Relaxed point defects in Be2Si2As3P (C2)

Each is one defect in a periodic cell, named by the atoms that it adds and removes. Nearby atoms may have rearranged, and its site needn't be the most stable one. Unless it was free, the lattice is the bulk crystal's, which may come from another functional.

One P vacancy (As18Be12P5Si12, charge +1), loosely relaxed in r2SCAN:
47
Lattice="-3.5327 7.9245 -4.717 3.5327 7.9245 4.717 4.7008 0 -9.4464" pbc="T T T"
As 2.267 9.286 -10.542
Be 0.58 7.894 -10.09
As 4.681 1.277 -9.427
Be 2.869 5.487 -9.092
Be 2.968 10.545 -8.826
As 1.201 6.643 -8.312
As 1.228 11.895 -8.332
Si 5.249 8.015 -7.673
Si 5.252 13.269 -7.685
Si 5.018 2.728 -7.591
P 3.527 9.358 -7.089
P 3.525 14.601 -7.09
Si 2.035 2.728 -6.587
Si 1.804 8.014 -6.508
Si 1.8 13.267 -6.493
As 5.852 6.643 -5.869
As 0.086 3.983 -5.849
As -0.059 9.276 -5.819
As 5.827 11.895 -5.847
Be -1.775 7.899 -5.362
Be 4.088 10.546 -5.352
Be 4.186 5.49 -5.082
As 2.373 1.277 -4.752
As 2.326 6.601 -4.697
As 2.315 11.825 -4.701
Be 0.6 5.255 -4.084
Be 6.474 7.894 -4.091
Be 0.534 10.55 -4.069
As -1.138 6.629 -3.639
As 4.787 9.286 -3.636
Si 2.897 2.692 -2.943
Si 2.927 8.025 -2.896
Si 2.909 13.251 -2.92
P 1.177 4.054 -2.367
P 1.176 9.367 -2.366
P 1.179 14.626 -2.366
Si -0.543 2.692 -1.789
Si -0.574 8.024 -1.835
Si -0.555 13.254 -1.813
As 3.492 6.631 -1.092
Be 1.817 10.549 -0.663
Be 1.755 5.255 -0.65
As 0.028 6.598 -0.036
As 0.038 11.827 -0.031
Be 4.128 7.899 0.631
As 2.266 3.985 1.118
As 2.412 9.276 1.087

One P vacancy (As18Be12P5Si12, charge -1), loosely relaxed in r2SCAN:
47
Lattice="-3.5327 7.9245 -4.717 3.5327 7.9245 4.717 4.7008 0 -9.4464" pbc="T T T"
As 2.272 9.335 -10.617
As 2.328 3.951 -10.539
Be 0.569 7.949 -10.103
As 4.656 11.836 -9.443
Be 2.938 5.321 -8.899
Be 2.921 10.525 -8.831
As 1.218 6.615 -8.329
Si 5.13 2.988 -7.672
Si 5.251 7.987 -7.663
Si 5.255 13.263 -7.652
P 3.527 9.338 -7.09
P 3.527 14.61 -7.09
Si 1.927 3.001 -6.506
Si 1.804 7.987 -6.516
Si 1.8 13.263 -6.523
As 5.831 6.614 -5.849
As -0.028 9.27 -5.817
Be -1.781 7.923 -5.362
Be 4.134 10.524 -5.35
Be 4.109 5.319 -5.279
As 2.325 1.311 -4.772
As 2.328 6.544 -4.731
As 2.398 11.831 -4.735
Be 0.549 5.248 -4.085
Be 6.484 7.95 -4.076
Be 0.661 10.542 -4.084
As -1.038 11.886 -3.656
As 4.728 3.952 -3.638
As -1.15 6.634 -3.618
As 4.785 9.341 -3.561
Si 2.885 2.666 -2.947
Si 2.951 8.008 -2.938
Si 2.888 13.258 -2.906
P 1.177 4.038 -2.367
P 1.178 9.311 -2.364
P 1.175 14.64 -2.366
Si -0.53 2.665 -1.783
Si -0.595 8.005 -1.794
Si -0.539 13.257 -1.828
As 3.503 6.634 -1.115
As 3.388 11.89 -1.077
Be 1.803 5.245 -0.647
Be 1.691 10.544 -0.645
As 0.031 1.305 0.037
As 0.026 6.541 0
Be 4.136 7.924 0.627
As 2.383 9.271 1.084

One As vacancy (As17Be12P6Si12, charge -3), loosely relaxed in r2SCAN:
47
Lattice="-3.5327 7.9245 -4.717 3.5327 7.9245 4.717 4.7008 0 -9.4464" pbc="T T T"
As 2.299 4.026 -10.551
Be 0.699 8.452 -10.537
Be 3.283 10.119 -9.102
Be 2.941 5.337 -8.811
As 1.226 6.828 -8.531
As 1.329 11.771 -8.435
Si 5.293 13.338 -7.682
Si 5.326 7.932 -7.641
Si 4.895 2.279 -7.335
P 3.455 4.058 -7.116
P 3.588 9.289 -7.111
P 3.553 14.683 -7.132
Si 1.844 13.254 -6.586
Si 1.734 2.769 -6.516
Si 1.811 7.975 -6.548
As -0.069 4.127 -5.808
As 5.846 6.563 -5.816
As -0.035 9.268 -5.819
Be 4.097 5.206 -5.388
Be 4.095 10.567 -5.382
Be -1.778 7.879 -5.325
As 2.388 1.323 -4.772
As 2.368 6.538 -4.734
As 2.334 11.86 -4.723
Be 6.451 7.901 -4.142
Be 0.552 5.388 -4.029
Be 0.557 10.556 -4.031
As 4.718 9.273 -3.615
As -1.311 11.712 -3.482
As -1.142 6.826 -3.412
Si 2.959 13.372 -2.988
Si 2.922 2.732 -2.934
Si 2.852 8.003 -2.919
P 1.182 4.082 -2.361
P 1.178 14.617 -2.374
P 1.169 9.374 -2.307
Si -0.548 2.731 -1.798
Si -0.556 13.215 -1.84
Si -0.692 8.49 -1.249
As 3.492 6.579 -1.117
Be 1.796 10.589 -0.658
Be 1.735 5.181 -0.562
As -0.033 1.254 -0.043
As 0.034 6.585 0.004
As 0.038 11.837 -0.018
Be 4.169 7.901 0.611
As 2.438 9.283 1.081

One As vacancy (As17Be12P6Si12, charge +1), loosely relaxed in r2SCAN:
47
Lattice="-3.5327 7.9245 -4.717 3.5327 7.9245 4.717 4.7008 0 -9.4464" pbc="T T T"
As 2.326 3.992 -10.528
Be 0.392 7.751 -10.014
As 4.629 6.669 -9.511
Be 3.037 5.23 -8.789
Be 3.035 10.755 -8.561
As 1.277 6.612 -8.339
Si 5.276 8.008 -7.688
Si 5.281 13.279 -7.646
Si 5.414 2.505 -7.548
P 3.627 3.956 -7.053
P 3.533 9.33 -7.084
P 3.536 14.635 -7.118
Si 1.821 2.715 -6.525
Si 1.784 8.007 -6.513
Si 1.781 13.3 -6.51
As -0.021 4.022 -5.824
As 5.833 6.653 -5.844
As -0.057 9.288 -5.817
Be 4.109 5.278 -5.408
Be -1.797 7.9 -5.405
Be 4.115 10.572 -5.367
As 2.376 1.293 -4.727
As 2.348 6.568 -4.737
As 2.364 11.856 -4.749
Be 0.614 5.296 -4.085
Be 6.462 7.933 -4.109
Be 0.6 10.606 -4.107
As 4.729 4.029 -3.653
As -1.151 6.684 -3.629
As 4.725 9.285 -3.624
Si 2.91 13.268 -2.953
Si 2.916 2.715 -2.927
Si 2.862 8.007 -2.939
P 1.174 4.068 -2.381
P 1.13 9.399 -2.383
P 1.184 14.614 -2.394
Si -0.721 8.174 -1.852
Si -0.533 2.711 -1.773
Si -0.564 13.289 -1.812
As 3.457 6.655 -1.107
Be 1.711 5.294 -0.685
Be 1.778 10.569 -0.666
As 0.011 1.237 0.005
As 0.026 11.853 -0.024
Be 4.131 7.908 0.627
As 2.363 4.003 1.093
As 2.417 9.301 1.09

One As vacancy (As17Be12P6Si12, charge -1), loosely relaxed in r2SCAN:
47
Lattice="-3.5327 7.9245 -4.717 3.5327 7.9245 4.717 4.7008 0 -9.4464" pbc="T T T"
As 2.431 3.911 -10.543
As 2.331 9.33 -10.483
Be 0.615 7.953 -10.051
Be 2.961 5.239 -8.797
Be 2.969 10.583 -8.773
As 1.221 6.642 -8.343
Si 5.072 2.434 -7.786
Si 5.275 8.034 -7.695
Si 5.308 13.24 -7.63
P 3.564 4.073 -7.061
P 3.527 9.354 -7.064
P 3.582 14.625 -7.041
Si 1.813 2.788 -6.491
Si 1.78 8.012 -6.514
Si 1.801 13.3 -6.508
As -0.07 4.037 -5.824
As 5.906 6.736 -5.814
As -0.096 9.334 -5.846
Be -1.778 7.916 -5.483
Be 4.145 5.324 -5.374
Be 4.156 10.589 -5.375
As 2.351 1.309 -4.73
As 2.351 6.583 -4.73
As 2.351 11.852 -4.728
Be 0.556 5.325 -4.085
Be 0.547 10.59 -4.084
Be 6.466 7.902 -3.975
As 4.773 4.037 -3.635
As -1.207 6.739 -3.647
As 4.796 9.332 -3.613
Si 2.888 2.789 -2.97
Si 2.901 13.302 -2.95
Si 2.92 8.011 -2.944
P 1.137 4.075 -2.399
P 1.175 9.354 -2.394
P 1.12 14.627 -2.418
Si -0.574 8.034 -1.765
Si -0.604 13.241 -1.83
Si -0.363 2.431 -1.673
As 3.481 6.641 -1.115
Be 1.74 5.242 -0.661
Be 1.733 10.583 -0.686
As -0.001 6.555 -0.007
As 0 11.864 -0.006
Be 4.086 7.953 0.592
As 2.37 9.331 1.024
As 2.274 3.915 1.083

One As vacancy (As17Be12P6Si12, charge -2, atomic moments summing to 0.3 μB), loosely relaxed in r2SCAN:
47
Lattice="-3.5327 7.9245 -4.717 3.5327 7.9245 4.717 4.7008 0 -9.4464" pbc="T T T"
As 2.303 4.024 -10.551
Be 0.69 8.396 -10.478
As 4.665 1.267 -9.474
Be 3.226 10.155 -9.089
Be 2.942 5.336 -8.816
As 1.23 6.821 -8.522
As 1.322 11.777 -8.446
Si 5.289 13.338 -7.666
Si 5.319 7.931 -7.641
Si 4.966 2.336 -7.347
P 3.46 4.061 -7.121
P 3.584 9.294 -7.119
P 3.549 14.679 -7.128
Si 1.842 13.247 -6.585
Si 1.726 2.79 -6.516
Si 1.814 7.982 -6.549
As -0.067 4.145 -5.816
As 5.848 6.575 -5.815
As -0.033 9.272 -5.823
Be 4.095 5.213 -5.389
Be 4.099 10.565 -5.388
Be -1.79 7.906 -5.319
As 2.37 1.324 -4.781
As 2.365 6.55 -4.729
As 2.333 11.853 -4.731
Be 6.455 7.91 -4.138
Be 0.56 5.401 -4.015
Be 0.559 10.544 -4.028
As 4.716 9.282 -3.61
As -1.301 11.707 -3.473
As -1.149 6.847 -3.402
Si 2.944 13.373 -3.006
Si 2.926 2.725 -2.948
Si 2.868 7.989 -2.913
P 1.181 4.076 -2.366
P 1.169 14.623 -2.369
P 1.182 9.362 -2.312
Si -0.55 2.724 -1.795
Si -0.556 13.21 -1.821
Si -0.689 8.407 -1.329
As 3.493 6.561 -1.113
Be 1.81 10.602 -0.669
Be 1.737 5.164 -0.564
As 0.047 6.565 0.007
As 0.046 11.836 -0.01
Be 4.158 7.893 0.61
As 2.426 9.286 1.079

One Be vacancy (As18Be11P6Si12, charge -2), loosely relaxed in r2SCAN:
47
Lattice="-3.5327 7.9245 -4.717 3.5327 7.9245 4.717 4.7008 0 -9.4464" pbc="T T T"
As 2.296 4.016 -10.547
As 2.226 9.215 -10.533
As 4.705 1.294 -9.432
Be 2.911 5.312 -8.781
Be 2.928 10.535 -8.838
As 1.174 6.726 -8.423
Si 5.25 8.008 -7.659
Si 5.203 13.295 -7.668
Si 5.278 2.707 -7.611
P 3.522 4.066 -7.086
P 3.516 9.344 -7.077
P 3.529 14.621 -7.055
Si 1.829 13.281 -6.553
Si 1.798 2.714 -6.454
Si 1.782 7.961 -6.538
As -0.052 4.015 -5.822
As 5.846 6.65 -5.822
As -0.041 9.294 -5.827
Be 4.106 5.276 -5.367
Be -1.774 7.93 -5.357
Be 4.103 10.566 -5.358
As 2.431 1.26 -4.736
As 2.352 6.57 -4.715
As 2.352 11.863 -4.723
Be 0.58 5.29 -4.069
Be 0.603 10.574 -4.084
Be 6.491 7.902 -4.049
As 4.72 3.981 -3.628
As -1.155 6.65 -3.609
As 4.762 9.299 -3.608
Si 2.861 2.704 -2.964
Si 2.923 8.004 -2.932
Si 2.951 13.317 -2.941
P 1.191 9.342 -2.37
P 1.184 14.636 -2.363
P 1.165 4.082 -2.342
Si -0.562 2.729 -1.778
Si -0.585 8.052 -1.785
Si -0.542 13.283 -1.79
As 3.511 6.642 -1.105
Be 1.761 10.564 -0.655
Be 1.755 5.311 -0.641
As -0.006 6.584 -0.007
As 0 11.829 -0.01
Be 4.166 7.948 0.627
As 2.392 4.018 1.089
As 2.405 9.287 1.096

One Be vacancy (As18Be11P6Si12, charge -1, atomic moments summing to 0.6 μB), loosely relaxed in r2SCAN:
47
Lattice="-3.5327 7.9245 -4.717 3.5327 7.9245 4.717 4.7008 0 -9.4464" pbc="T T T"
As 2.294 4.016 -10.546
As 2.205 9.286 -10.517
As 4.687 6.575 -9.455
As 4.691 1.291 -9.439
Be 2.9 5.316 -8.793
Be 2.923 10.548 -8.804
As 1.159 6.757 -8.433
Si 5.274 8.002 -7.67
Si 5.192 13.281 -7.669
Si 5.25 2.725 -7.638
P 3.516 4.094 -7.095
P 3.534 9.341 -7.078
P 3.537 14.635 -7.05
Si 1.806 2.722 -6.481
Si 1.794 7.958 -6.532
Si 1.836 13.288 -6.53
As -0.054 4.01 -5.814
As 5.853 6.652 -5.828
As -0.032 9.291 -5.815
Be 4.108 5.281 -5.365
Be -1.775 7.928 -5.358
Be 4.109 10.556 -5.362
As 2.455 1.285 -4.739
As 2.353 6.567 -4.71
As 2.353 11.85 -4.723
Be 0.583 5.288 -4.075
Be 0.597 10.562 -4.075
Be 6.481 7.892 -4.048
As 4.736 4.008 -3.618
As -1.169 6.639 -3.619
As 4.747 9.293 -3.61
Si 2.89 2.714 -2.938
Si 2.898 8.002 -2.923
Si 2.961 13.296 -2.948
P 1.165 4.084 -2.355
P 1.149 9.336 -2.356
P 1.203 14.63 -2.358
Si -0.555 2.727 -1.782
Si -0.631 8.015 -1.78
Si -0.54 13.278 -1.792
As 3.509 6.644 -1.097
Be 1.759 10.551 -0.66
Be 1.754 5.294 -0.646
As 0.003 11.82 -0.021
Be 4.191 7.907 0.628
As 2.399 4.017 1.087
As 2.44 9.294 1.083

One Si vacancy (As18Be12P6Si11, charge -4), loosely relaxed in r2SCAN:
47
Lattice="-3.5327 7.9245 -4.717 3.5327 7.9245 4.717 4.7008 0 -9.4464" pbc="T T T"
As 2.279 9.378 -10.704
As 2.347 3.987 -10.552
Be 0.63 7.992 -10.106
As 4.657 11.871 -9.475
As 4.787 1.388 -9.32
Be 2.925 10.48 -8.869
Be 2.939 5.251 -8.732
As 1.204 6.677 -8.368
Si 5.265 7.971 -7.667
Si 5.266 13.269 -7.671
P 3.543 4.026 -7.092
P 3.544 9.342 -7.087
P 3.543 14.639 -7.094
Si 1.829 2.839 -6.523
Si 1.793 8.014 -6.516
Si 1.819 13.277 -6.532
As 5.852 6.63 -5.836
As -0.037 9.308 -5.802
Be 4.074 5.256 -5.439
Be 4.14 10.569 -5.367
Be -1.826 7.959 -5.346
As 2.341 1.315 -4.753
As 2.354 6.576 -4.716
As 2.384 11.85 -4.726
Be 0.575 5.278 -4.062
Be 6.566 7.958 -4.142
Be 0.569 10.642 -4.052
As 4.751 3.99 -3.654
As -1.134 6.662 -3.594
As 4.769 9.307 -3.606
Si 2.903 2.719 -2.939
Si 2.902 8.033 -2.929
Si 2.902 13.314 -2.927
P 1.145 9.338 -2.359
P 1.169 4.042 -2.349
P 1.191 14.67 -2.348
Si -0.554 13.253 -1.919
Si -0.512 2.604 -1.722
Si -0.641 8.028 -1.703
As 3.498 6.63 -1.111
As 3.427 11.926 -1.09
Be 1.697 10.579 -0.661
Be 1.813 5.208 -0.575
As 0.03 6.519 0.006
Be 4.132 7.942 0.63
As 2.372 9.301 1.068
As 2.286 3.906 1.16

One Si vacancy (As18Be12P6Si11, charge -3, atomic moments summing to 0.6 μB), loosely relaxed in r2SCAN:
47
Lattice="-3.5327 7.9245 -4.717 3.5327 7.9245 4.717 4.7008 0 -9.4464" pbc="T T T"
As 2.322 9.441 -10.73
As 2.325 3.984 -10.539
Be 0.633 8.029 -10.132
As 4.701 6.528 -9.439
As 4.675 11.855 -9.435
Be 2.93 10.488 -8.852
Be 2.918 5.259 -8.736
As 1.199 6.702 -8.395
Si 5.262 7.977 -7.669
Si 5.271 13.28 -7.651
P 3.553 4.06 -7.097
P 3.537 9.337 -7.082
P 3.547 14.653 -7.092
Si 1.85 2.837 -6.53
Si 1.798 7.997 -6.518
Si 1.812 13.283 -6.528
As 5.845 6.649 -5.82
As -0.051 9.27 -5.82
Be 4.078 5.266 -5.425
Be -1.853 7.935 -5.36
Be 4.122 10.55 -5.357
As 2.351 1.322 -4.757
As 2.351 6.57 -4.711
As 2.35 11.847 -4.723
Be 0.576 5.278 -4.075
Be 6.581 7.975 -4.13
Be 0.579 10.543 -4.057
As 4.751 3.995 -3.648
As -1.135 6.66 -3.604
As 4.777 9.301 -3.597
As -1.171 11.833 -3.588
Si 2.901 2.72 -2.935
Si 2.91 8.012 -2.922
Si 2.903 13.312 -2.944
P 1.156 4.042 -2.362
P 1.169 14.639 -2.368
P 1.166 9.323 -2.344
Si -0.572 13.244 -1.836
Si -0.528 2.614 -1.732
Si -0.63 8.028 -1.719
As 3.487 6.616 -1.09
As 3.444 11.932 -1.111
Be 1.717 10.579 -0.658
Be 1.747 5.207 -0.592
As 0.108 1.43 0.124
Be 4.134 7.937 0.627
As 2.378 9.296 1.068

One interstitial P atom (As18Be12P7Si12, charge +1), loosely relaxed in r2SCAN:
49
Lattice="-3.5327 7.9245 -4.717 3.5327 7.9245 4.717 4.7008 0 -9.4464" pbc="T T T"
As 2.293 9.242 -10.567
Be 0.573 7.883 -10.093
As 4.685 11.833 -9.465
Be 2.922 5.258 -9.005
Be 2.948 10.525 -8.839
As 1.224 6.589 -8.372
As 1.218 11.838 -8.229
Si 5.362 2.536 -7.787
Si 5.272 8.016 -7.793
Si 5.203 13.276 -7.703
P 3.539 3.781 -7.492
P 3.528 9.299 -7.114
P 3.485 14.59 -7.073
P 3.949 5.698 -6.605
Si 1.806 2.658 -6.503
Si 1.831 7.914 -6.509
Si 1.783 13.251 -6.445
As 5.994 6.669 -5.986
As 5.79 11.875 -5.932
As 0.016 4.016 -5.821
As -0.034 9.202 -5.823
Be -1.777 7.829 -5.425
Be 4.099 10.515 -5.404
As 2.377 1.238 -4.713
As 2.369 11.784 -4.717
Be 3.801 5.458 -4.627
As 2.112 6.741 -4.44
Be 0.613 10.52 -4.117
Be 0.512 5.226 -4.009
Be 6.404 7.854 -4.044
As -1.187 6.617 -3.649
As 4.712 9.257 -3.628
Si 2.947 13.229 -2.966
Si 2.877 2.644 -2.894
Si 2.843 8.123 -2.778
P 1.209 14.552 -2.411
P 1.156 4.003 -2.349
P 1.125 9.46 -2.305
Si -0.481 13.168 -1.876
Si -0.584 2.662 -1.831
Si -0.552 8.01 -1.847
As 3.471 6.628 -1.069
Be 1.744 5.262 -0.688
Be 1.769 10.631 -0.632
As -0.037 1.125 -0.102
As 0.001 6.553 -0.112
Be 4.142 7.889 0.638
As 2.408 3.942 0.995
As 2.426 9.292 1.012

One interstitial P atom (As18Be12P7Si12, charge +3), loosely relaxed in r2SCAN:
49
Lattice="-3.5327 7.9245 -4.717 3.5327 7.9245 4.717 4.7008 0 -9.4464" pbc="T T T"
As 2.397 4.044 -10.699
As 2.299 9.292 -10.532
Be 0.563 7.966 -10.105
As 4.68 11.854 -9.462
As 4.72 1.288 -9.406
Be 2.988 5.345 -8.774
Be 2.938 10.578 -8.817
As 1.15 6.705 -8.329
Si 5.19 13.378 -7.766
Si 5.279 7.975 -7.666
Si 5.298 2.731 -7.647
P 3.509 9.293 -7.16
P 3.563 4.068 -7.065
P 3.503 14.689 -7.088
Si 1.797 13.32 -6.571
Si 1.795 7.991 -6.459
Si 1.819 2.717 -6.425
As -0.076 4.007 -5.783
As 5.815 6.639 -5.828
As -0.03 9.289 -5.802
Be 4.099 10.396 -5.488
Be 4.101 5.305 -5.341
Be -1.769 7.948 -5.325
As 2.355 1.268 -4.665
As 2.34 6.542 -4.701
As 2.265 11.947 -4.663
Be 0.592 5.27 -4.052
Be 6.525 7.913 -4.145
Be 0.583 10.495 -4.034
P 4.722 11.783 -3.973
As 4.752 4.001 -3.639
As -1.126 6.645 -3.617
As 4.755 9.202 -3.55
Si 2.925 2.722 -2.911
Si 2.831 7.961 -2.902
Si 2.823 13.394 -2.818
P 1.188 4.063 -2.353
P 1.158 9.342 -2.315
P 1.109 14.706 -2.303
Si -0.453 2.624 -1.803
Si -0.58 8.002 -1.784
Si -0.578 13.297 -1.786
As 3.496 6.63 -1.065
Be 1.761 5.267 -0.645
Be 1.735 10.573 -0.625
As 0.008 6.571 -0.015
Be 4.122 7.932 0.648
As 2.428 4.023 1.083
As 2.387 9.278 1.074

One interstitial P atom (As18Be12P7Si12, charge -1), loosely relaxed in r2SCAN:
49
Lattice="-3.5327 7.9245 -4.717 3.5327 7.9245 4.717 4.7008 0 -9.4464" pbc="T T T"
As 2.353 4.056 -10.558
As 2.277 9.378 -10.559
Be 0.6 7.942 -10.078
As 4.667 11.874 -9.451
Be 3.029 5.336 -8.774
Be 2.946 10.586 -8.786
As 1.274 6.65 -8.328
Si 5.303 2.892 -7.654
P 2.939 3.282 -7.722
Si 5.289 8.03 -7.666
Si 5.285 13.309 -7.699
P 3.564 9.366 -7.077
P 3.567 14.67 -7.088
P 4.274 4.795 -7.035
Si 1.84 8.015 -6.504
Si 1.843 13.318 -6.483
Si 1.495 2.5 -6.382
As 6.001 6.809 -5.763
As 0.024 9.322 -5.817
Be -1.702 7.943 -5.405
Be 4.172 10.573 -5.358
Be 4.255 5.53 -5.127
As 2.312 6.539 -4.714
As 2.457 11.867 -4.735
As 2.342 1.213 -4.628
Be 0.579 5.276 -4.059
Be 0.724 10.615 -4.12
Be 6.594 8.069 -4.023
As -0.989 11.933 -3.671
As 4.774 4.032 -3.582
As -1.111 6.692 -3.635
As 4.618 9.173 -3.622
Si 2.914 2.744 -2.921
Si 2.81 7.94 -2.924
Si 2.966 13.277 -2.927
P 1.191 4.082 -2.355
P 1.183 9.409 -2.387
P 1.238 14.623 -2.354
Si -0.521 2.72 -1.785
Si -0.56 8.117 -1.831
Si -0.506 13.304 -1.812
As 3.497 6.644 -1.08
As 3.387 11.939 -1.031
Be 1.784 5.29 -0.636
Be 1.688 10.581 -0.628
As 0.016 6.661 -0.08
As 0.145 1.323 -0.012
Be 4.119 7.896 0.694
As 2.411 9.309 1.085

One interstitial P atom (As18Be12P7Si12, charge -3), loosely relaxed in r2SCAN:
49
Lattice="-3.5327 7.9245 -4.717 3.5327 7.9245 4.717 4.7008 0 -9.4464" pbc="T T T"
As 2.312 3.972 -10.568
As 2.111 9.353 -10.547
Be 0.455 7.985 -10.164
As 4.629 6.531 -9.444
Be 2.898 5.274 -8.799
Be 2.887 10.566 -8.826
As 1.203 6.745 -8.472
Si 5.245 2.761 -7.724
Si 5.222 7.963 -7.658
Si 5.216 13.2 -7.703
P 3.493 4.069 -7.1
P 3.526 9.35 -7.113
P 3.53 14.568 -7.125
Si 1.738 2.693 -6.633
Si 1.811 7.978 -6.537
Si 1.79 13.252 -6.469
As 5.869 6.564 -5.87
As -0.023 9.273 -5.865
As 0.553 4.722 -5.796
Be 4.062 5.311 -5.37
Be -1.706 7.894 -5.414
Be 4.191 10.477 -5.357
As 2.265 1.31 -4.764
As 2.435 6.736 -4.609
As 2.408 11.749 -4.597
Be 6.705 7.777 -4.214
Be 0.557 10.47 -4.032
Be 0.652 5.566 -3.832
As 5.14 9.157 -3.819
As 4.717 4.022 -3.633
As -1.259 6.638 -3.595
Si 2.884 2.712 -2.978
Si 3.074 8.34 -2.897
Si 2.974 13.369 -2.907
P 1.171 4.071 -2.351
P 0.835 9.099 -2.38
P 1.178 14.632 -2.389
P 3.068 10.447 -2.032
Si -0.523 13.24 -1.867
Si -0.554 2.692 -1.826
Si -0.849 7.952 -1.732
As 3.494 6.707 -1.169
Be 1.757 5.339 -0.683
Be 1.503 10.282 -0.703
As 0.125 1.26 -0.07
As -0.03 11.785 -0.061
Be 4.093 7.914 0.618
As 2.427 3.995 1.007
As 2.342 9.233 1.075

One interstitial P atom (As18Be12P7Si12, charge +2, atomic moments summing to 0.6 μB), loosely relaxed in r2SCAN:
49
Lattice="-3.5327 7.9245 -4.717 3.5327 7.9245 4.717 4.7008 0 -9.4464" pbc="T T T"
As 2.575 4.299 -10.668
As 2.302 9.3 -10.516
Be 0.554 7.984 -10.069
As 4.685 1.317 -9.4
Be 2.949 10.603 -8.806
Be 2.983 5.41 -8.705
As 1.175 6.721 -8.317
Si 5.225 13.385 -7.775
Si 5.3 7.973 -7.675
Si 5.273 2.742 -7.621
P 3.507 9.26 -7.182
P 3.549 4.09 -7.074
P 3.538 14.677 -7.068
Si 1.799 13.336 -6.566
Si 1.777 2.765 -6.523
Si 1.764 7.998 -6.469
As -0.084 4.022 -5.806
As 5.825 6.631 -5.83
As -0.036 9.327 -5.805
Be 4.1 5.289 -5.352
Be 4.155 9.903 -5.355
Be -1.785 8.006 -5.324
As 2.335 1.322 -4.722
As 2.328 6.532 -4.711
As 2.224 12.035 -4.628
P 4.539 11.648 -4.364
Be 0.575 5.273 -4.068
Be 6.543 7.864 -4.12
Be 0.603 10.514 -4.042
As 4.753 4.014 -3.631
As -1.115 6.696 -3.64
As -1.109 11.926 -3.61
As 4.753 9.018 -3.426
Si 2.915 2.731 -2.935
Si 2.805 7.886 -2.856
Si 2.842 13.44 -2.811
P 1.188 4.073 -2.357
P 1.173 9.34 -2.326
P 1.114 14.744 -2.29
Si -0.491 2.672 -1.8
Si -0.569 8.015 -1.77
Si -0.562 13.306 -1.788
As 3.479 6.591 -1.02
Be 1.76 5.228 -0.624
Be 1.745 10.581 -0.635
As 0.047 6.578 -0.006
As -0.009 11.861 -0.018
Be 4.13 7.961 0.654
As 2.388 9.307 1.086

One interstitial P atom (As18Be12P7Si12, charge -2, atomic moments summing to 0.4 μB), loosely relaxed in r2SCAN:
49
Lattice="-3.5327 7.9245 -4.717 3.5327 7.9245 4.717 4.7008 0 -9.4464" pbc="T T T"
As 2.304 3.983 -10.564
As 2.181 9.335 -10.564
Be 0.495 7.985 -10.165
As 4.655 11.801 -9.483
As 4.651 6.526 -9.448
Be 2.915 5.269 -8.802
Be 2.892 10.558 -8.827
As 1.225 6.746 -8.475
Si 5.274 2.747 -7.727
Si 5.211 13.212 -7.693
Si 5.225 7.95 -7.648
P 3.514 4.035 -7.113
P 3.527 9.345 -7.116
P 3.525 14.588 -7.124
Si 1.765 2.652 -6.626
Si 1.812 7.987 -6.538
Si 1.78 13.271 -6.506
As 5.856 6.552 -5.863
As -0.027 9.272 -5.859
As 0.607 4.697 -5.842
Be 4.051 5.288 -5.381
Be -1.733 7.902 -5.409
Be 4.162 10.507 -5.38
As 2.293 1.293 -4.756
As 2.386 11.797 -4.663
As 2.415 6.719 -4.62
Be 6.64 7.794 -4.203
Be 0.57 10.508 -4.062
Be 0.629 5.495 -3.849
As 5.035 9.167 -3.817
As 4.716 4.011 -3.646
As -1.249 6.624 -3.618
Si 2.892 2.707 -2.973
Si 2.979 13.359 -2.956
Si 3.013 8.33 -2.859
P 0.877 9.178 -2.378
P 1.185 14.611 -2.384
P 1.169 4.051 -2.35
P 3.048 10.582 -1.917
Si -0.528 13.233 -1.858
Si -0.568 2.693 -1.818
Si -0.782 7.928 -1.764
As 3.484 6.703 -1.157
Be 1.758 5.326 -0.683
Be 1.488 10.302 -0.626
As 0.087 1.26 -0.06
Be 4.11 7.899 0.625
As 2.431 3.999 1.006
As 2.352 9.216 1.1

One interstitial As atom (As19Be12P6Si12, charge +1), loosely relaxed in r2SCAN:
49
Lattice="-3.5327 7.9245 -4.717 3.5327 7.9245 4.717 4.7008 0 -9.4464" pbc="T T T"
As 2.31 9.293 -10.598
Be 0.623 7.887 -10.136
As 3.976 4.836 -9.382
Be 2.956 10.54 -8.83
As 1.129 6.701 -8.262
As 1.269 11.903 -8.327
Be 2.578 5.192 -7.891
Si 5.273 13.332 -7.801
Si 5.208 2.743 -7.723
Si 5.269 8.032 -7.647
P 3.528 9.363 -7.087
P 3.576 14.631 -7.139
P 3.456 3.806 -6.674
Si 1.78 8.049 -6.453
Si 1.895 13.27 -6.536
Si 1.698 2.532 -6.368
As 5.829 11.814 -6.106
As 5.801 6.605 -5.857
As -0.066 3.967 -5.782
As -0.051 9.332 -5.793
Be -1.773 7.932 -5.399
Be 4.101 10.568 -5.321
Be 4.101 5.292 -5.249
As 2.347 6.574 -4.707
As 2.397 11.881 -4.721
As 2.35 1.106 -4.645
Be 0.625 5.263 -4.099
Be 6.473 7.907 -4.128
Be 0.641 10.63 -4.112
As -1.086 6.648 -3.701
As 4.77 9.275 -3.622
Si 2.953 2.671 -2.973
Si 2.928 8.001 -2.944
Si 2.863 13.264 -2.883
P 1.241 4.026 -2.432
P 1.22 9.415 -2.439
P 1.134 14.581 -2.331
Si -0.554 8.123 -1.963
Si -0.474 2.642 -1.901
Si -0.587 13.247 -1.808
As 3.6 6.613 -1.156
Be 1.93 5.221 -0.758
Be 1.74 10.545 -0.665
As 0.404 6.878 -0.271
As -0.015 1.262 -0.045
As -0.019 11.813 -0.043
Be 4.132 7.8 0.658
As 2.438 9.214 1.021
As 2.416 4.004 1.064
